Relaxed structures: Fd-3m MgAl2O4(110) on Pm-3m CsCl(110)

1 cell of MgAl2O4(110) on 2 of CsCl(110), with [1-10] along [1-10]; the film is strained by +1.5% and +1.5% in the plane and −0.7% along its normal. The learned potential PET-MAD placed the film on the substrate, for up to three pairs of terminations. DFT then relaxed up to 6 Å on each side of the interface, with the rest of the substrate held and the rest of the film rigid, and the same atoms of each slab alone.

The interface (28 Al, 14 Cl, 14 Cs, 14 Mg and 56 O atoms), relaxed in r2SCAN+rVV10:
126
Lattice="0 5.7877 0 -8.185 0 0 0 0 53.76" pbc="T T F"
Cs -8.181 -0.001 7.032
Cs -4.089 -0.001 7.032
Cl -6.138 2.89 7.052
Cl -2.046 2.89 7.052
Cl -6.141 0.001 9.898
Cl -2.049 0.001 9.898
Cs -8.177 2.9 9.92
Cs -4.085 2.9 9.92
Cs -4.092 0 12.831
Cs 0 0 12.831
Cl -6.139 2.894 12.831
Cl -2.046 2.894 12.831
Cl -6.139 0 15.725
Cl -2.046 0 15.725
Cs -4.092 2.894 15.725
Cs 0 2.894 15.725
Cs -4.092 0 18.619
Cs 0 0 18.619
Cl -6.139 2.894 18.619
Cl -2.046 2.894 18.619
Cl -6.116 5.782 21.437
Cs -4.099 2.89 21.542
Cs 0 2.899 21.499
Cl -2.099 0.003 21.621
Cl -6.158 2.891 24.228
Cs -8.087 0.023 24.28
Cs -4.311 5.758 24.632
Cl -1.95 2.922 24.846
O -0.396 4.774 26.867
O -3.83 3.916 27.035
Al -1.963 3.921 27.014
Mg -7.106 3.962 28.009
Mg -0.909 0.709 28.104
O -2 2.493 28.141
O -5.918 2.381 28.225
Al -4.136 2.563 28.309
O -5.848 5.405 28.26
Al -4.104 5.158 28.444
O -2.266 5.177 28.411
O -4.09 1.011 29.323
Al -6.104 0.993 29.456
O -3.856 3.772 29.638
O -7.989 0.929 29.692
Al -1.918 3.811 29.692
O -0.025 3.837 29.722
Mg -2.955 0.929 30.976
O -6.179 2.201 31.006
Al -8.069 2.371 30.998
O -1.805 2.514 31.025
Al -8.059 5.273 31.009
O -6.16 5.452 31.008
Mg -5.128 3.816 31.094
O -1.814 5.114 31.056
O -7.961 0.923 32.278
O -0.009 3.819 32.278
Al -6.031 0.925 32.424
Al -1.939 3.818 32.424
O -4.101 0.924 32.57
O -3.869 3.817 32.57
Mg -0.936 0.926 33.839
O -5.907 2.211 33.839
Al -3.986 2.371 33.838
O -2.063 2.531 33.839
Mg -7.033 3.816 33.839
O -2.06 5.109 33.838
Al -3.985 5.264 33.839
O -5.91 5.422 33.838
O -4.102 0.925 35.108
O -3.869 3.817 35.108
Al -6.031 0.924 35.254
Al -1.939 3.818 35.254
O -7.961 0.923 35.399
O -0.009 3.818 35.399
Mg -2.941 0.922 36.668
O -6.152 2.215 36.667
Al -8.078 2.371 36.668
O -1.818 2.528 36.667
Mg -5.029 3.82 36.669
O -1.815 5.105 36.668
Al -8.078 5.264 36.667
O -6.156 5.424 36.668
O -7.961 0.923 37.937
O -0.009 3.819 37.937
Al -6.031 0.925 38.083
Al -1.939 3.818 38.083
O -4.101 0.924 38.228
O -3.869 3.817 38.228
Mg -0.936 0.926 39.498
O -5.907 2.211 39.497
Al -3.986 2.371 39.497
O -2.063 2.531 39.498
Mg -7.033 3.816 39.497
O -2.06 5.109 39.497
Al -3.985 5.264 39.498
O -5.91 5.422 39.496
O -4.102 0.925 40.766
O -3.869 3.817 40.766
Al -6.031 0.924 40.912
Al -1.939 3.818 40.912
O -7.961 0.923 41.057
O -0.009 3.818 41.058
Mg -2.966 0.923 42.344
O -6.162 2.194 42.316
Al -8.049 2.373 42.328
O -1.807 2.512 42.296
Mg -5.114 3.818 42.273
O -1.807 5.123 42.293
Al -8.048 5.263 42.328
O -6.161 5.443 42.316
O -7.969 0.924 43.625
Al -1.912 3.818 43.621
O -0.028 3.819 43.621
O -3.823 3.815 43.719
Al -6.082 0.927 43.878
O -4.068 0.929 44.015
Al -4.1 2.512 44.991
Al -4.1 5.127 44.985
Mg -0.989 0.919 45.094
O -5.869 2.32 45.068
O -2.142 2.458 45.075
O -2.152 5.181 45.06
O -5.867 5.321 45.065
Mg -7.091 3.823 45.405
O -3.792 3.82 46.332
Al -1.973 3.826 46.263
O -0.355 3.856 46.729

The strained slab of Fd-3m MgAl2O4(110) alone (28 Al, 14 Mg and 56 O atoms), relaxed in r2SCAN+rVV10:
98
Lattice="0 5.7877 0 -8.185 0 0 0 0 33.6" pbc="T T F"
O -0.412 4.671 6.835
O -3.775 3.894 7.034
Al -1.967 3.991 7.161
Mg -7.111 3.945 8.007
Mg -0.865 0.709 8.082
O -1.983 2.475 8.138
O -5.912 2.374 8.24
Al -4.128 2.545 8.31
O -5.858 5.375 8.319
Al -4.114 5.159 8.435
O -2.25 5.208 8.479
O -4.09 1.005 9.333
Al -6.099 0.987 9.478
O -3.844 3.765 9.638
O -7.987 0.924 9.71
O -0.031 3.835 9.747
Al -1.921 3.817 9.754
Mg -2.96 0.924 10.992
O -6.177 2.198 11.027
Al -8.066 2.367 11.021
Al -8.053 5.271 11.035
O -6.158 5.449 11.043
O -1.807 2.508 11.053
Mg -5.12 3.815 11.103
O -1.816 5.113 11.096
O -7.961 0.92 12.304
O -0.009 3.816 12.304
Al -6.031 0.921 12.45
Al -1.938 3.815 12.45
O -4.101 0.921 12.595
O -3.868 3.814 12.595
Mg -0.936 0.923 13.865
O -5.907 2.208 13.864
Al -3.985 2.368 13.864
O -2.063 2.527 13.865
Mg -7.033 3.813 13.864
O -2.059 5.105 13.864
Al -3.985 5.261 13.865
O -5.91 5.419 13.864
O -4.102 0.922 15.133
O -3.869 3.814 15.133
Al -6.031 0.921 15.279
Al -1.939 3.815 15.279
O -7.961 0.92 15.425
O -0.008 3.815 15.425
Mg -2.941 0.919 16.694
O -6.152 2.212 16.693
Al -8.078 2.367 16.694
O -1.818 2.525 16.693
Mg -5.029 3.817 16.694
O -1.814 5.102 16.694
Al -8.078 5.261 16.693
O -6.155 5.421 16.694
O -7.961 0.92 17.963
O -0.009 3.816 17.963
Al -6.031 0.921 18.109
Al -1.938 3.815 18.109
O -4.101 0.921 18.254
O -3.868 3.814 18.254
Mg -0.936 0.923 19.524
O -5.907 2.208 19.523
Al -3.985 2.368 19.523
O -2.063 2.527 19.523
Mg -7.033 3.813 19.523
O -2.059 5.105 19.522
Al -3.985 5.261 19.523
O -5.91 5.419 19.522
O -4.102 0.922 20.792
O -3.869 3.814 20.792
Al -6.031 0.921 20.938
Al -1.939 3.815 20.938
O -7.961 0.92 21.083
O -0.008 3.815 21.083
O -6.162 2.191 22.342
O -1.807 2.509 22.322
Mg -5.114 3.815 22.299
O -1.806 5.12 22.319
O -6.161 5.44 22.342
Mg -2.965 0.92 22.37
Al -8.049 2.369 22.354
Al -8.047 5.26 22.354
Al -1.912 3.815 23.646
O -0.028 3.816 23.647
O -7.968 0.921 23.651
O -3.822 3.812 23.745
Al -6.081 0.924 23.903
O -4.068 0.925 24.041
Al -4.1 2.509 25.017
Al -4.099 5.124 25.011
Mg -0.988 0.916 25.12
O -5.868 2.317 25.094
O -2.142 2.455 25.1
O -2.152 5.177 25.085
O -5.866 5.317 25.091
Mg -7.091 3.82 25.431
Al -1.973 3.823 26.288
O -3.791 3.817 26.357
O -0.354 3.853 26.755
